Relaxed surfaces of Ta2WRu (Fm-3m)

Miller indices refer to the conventional cell with roughly a = 6.4 Å. A slab's termination, or an adsorbate's site, needn't be the most stable one. Unless it was free, the lattice is the bulk crystal's, which may come from another functional.

A (110) slab (7 Ru, 14 Ta and 7 W atoms), relaxed in r2SCAN:
28
Lattice="4.5102 0 0 0 6.3784 0 0 0 28.4306" pbc="T T F"
W 0 0 7.516
Ta 2.255 1.595 7.514
Ta 2.255 4.783 7.514
Ru 0 3.189 7.59
Ru 2.255 0 9.708
Ta 0 1.588 9.692
W 2.255 3.189 9.713
Ta 0 4.791 9.692
W 0 0 11.964
Ta 2.255 1.597 11.97
Ru 0 3.189 11.961
Ta 2.255 4.781 11.97
Ru 2.255 0 14.215
Ta 0 1.593 14.215
W 2.255 3.189 14.215
Ta 0 4.785 14.215
W 0 0 16.467
Ta 2.255 1.597 16.461
Ru 0 3.189 16.47
Ta 2.255 4.781 16.461
Ru 2.255 0 18.722
Ta 0 1.588 18.739
W 2.255 3.189 18.718
Ta 0 4.791 18.739
Ru 0 3.189 20.84
W 0 0 20.914
Ta 2.255 1.595 20.916
Ta 2.255 4.783 20.916

A (111) slab (4 Ru, 8 Ta and 4 W atoms), relaxed in r2SCAN with the first 6 atoms held:
16
Lattice="4.5102 0 0 -2.2551 3.906 0 0 0 28.7096" pbc="T T F"
W 0 2.604 12.053
Ta 2.255 1.302 12.974
Ru 0 0 13.894
Ta 0 2.604 14.815
W 2.255 1.302 15.736
Ta 0 0 16.656
Ta 2.255 1.302 7.667
W 0 0 8.423
Ta 0 2.604 9.237
Ru 2.255 1.302 10.202
Ta 0 0 11.115
Ru 0 2.604 17.621
Ta 2.255 1.302 18.501
W 0 0 19.455
Ta 0 2.604 20.327
Ru 2.255 1.302 20.959

A (331) slab (16 Ru, 32 Ta and 16 W atoms), relaxed in r2SCAN:
64
Lattice="4.5102 0 0 0 19.6595 0 0 0 26.6064" pbc="T T F"
Ru 0 2.926 7.691
Ta 2.255 1.513 7.942
Ta 0 11.272 8.018
W 2.255 9.809 8.277
W 0 19.627 8.292
Ta 0 8.239 8.613
Ta 2.255 18.104 8.623
Ru 2.255 6.73 9.037
Ru 0 16.549 9.076
Ta 0 5.158 9.241
Ta 2.255 15.042 9.311
W 2.255 3.631 9.625
W 0 13.448 9.644
Ta 0 2.061 10.025
Ta 2.255 11.945 9.961
Ru 2.255 0.518 10.392
Ru 0 10.347 10.365
Ta 2.255 8.819 10.726
Ta 0 18.62 10.756
W 0 7.251 11.1
W 2.255 17.078 11.132
Ta 2.255 5.69 11.435
Ta 0 15.512 11.472
Ru 0 4.16 11.794
Ru 2.255 14.001 11.823
Ta 2.255 2.606 12.203
Ta 0 12.435 12.186
W 0 1.039 12.6
W 2.255 10.881 12.562
Ta 0 9.315 12.943
Ta 2.255 19.146 12.975
Ru 2.255 7.765 13.295
Ru 0 17.585 13.311
Ta 0 6.205 13.631
Ta 2.255 16.036 13.664
W 2.255 4.652 14.006
W 0 14.469 14.044
Ta 0 3.085 14.404
Ta 2.255 12.915 14.42
Ru 2.255 1.531 14.812
Ru 0 11.349 14.784
Ta 2.255 9.838 15.134
Ta 0 0.001 15.171
W 0 8.272 15.474
W 2.255 18.1 15.506
Ta 2.255 6.731 15.85
Ta 0 16.532 15.881
Ru 0 5.173 16.215
Ru 2.255 15.004 16.241
Ta 2.255 3.63 16.581
Ta 0 13.406 16.645
W 0 2.06 16.982
W 2.255 11.903 16.962
Ta 0 10.308 17.296
Ta 2.255 0.533 17.365
Ru 2.255 8.801 17.53
Ru 0 18.621 17.569
Ta 0 7.246 17.984
Ta 2.255 17.111 17.993
W 2.255 5.723 18.314
W 0 15.542 18.329
Ta 2.255 14.079 18.589
Ta 0 4.178 18.664
Ru 2.255 2.765 18.916

A (211) slab (8 Ru, 16 Ta and 8 W atoms), relaxed in r2SCAN:
32
Lattice="4.5102 0 0 0 11.0477 0 0 0 24.0139" pbc="T T F"
Ta 0 4.726 7.611
W 0 7.417 7.57
Ta 0 10.154 7.64
Ru 0 1.817 7.704
Ta 2.255 0.932 8.691
W 2.255 3.741 8.739
Ta 2.255 6.49 8.73
Ru 2.255 9.282 8.756
Ta 0 2.759 10.039
Ta 0 8.228 10.045
Ru 0 5.496 10.055
W 0 11.011 10.072
Ru 2.255 1.824 11.295
Ta 2.255 4.603 11.32
Ta 2.255 10.107 11.335
W 2.255 7.354 11.354
Ta 0 0.941 12.679
W 0 3.694 12.66
Ta 0 6.444 12.694
Ru 0 9.224 12.718
W 2.255 0.036 13.941
Ta 2.255 2.82 13.968
Ru 2.255 5.552 13.959
Ta 2.255 8.288 13.975
Ru 0 1.766 15.258
Ta 0 4.558 15.284
W 0 7.306 15.275
Ta 0 10.115 15.323
Ru 2.255 9.231 16.31
Ta 2.255 0.894 16.374
W 2.255 3.63 16.444
Ta 2.255 6.321 16.403
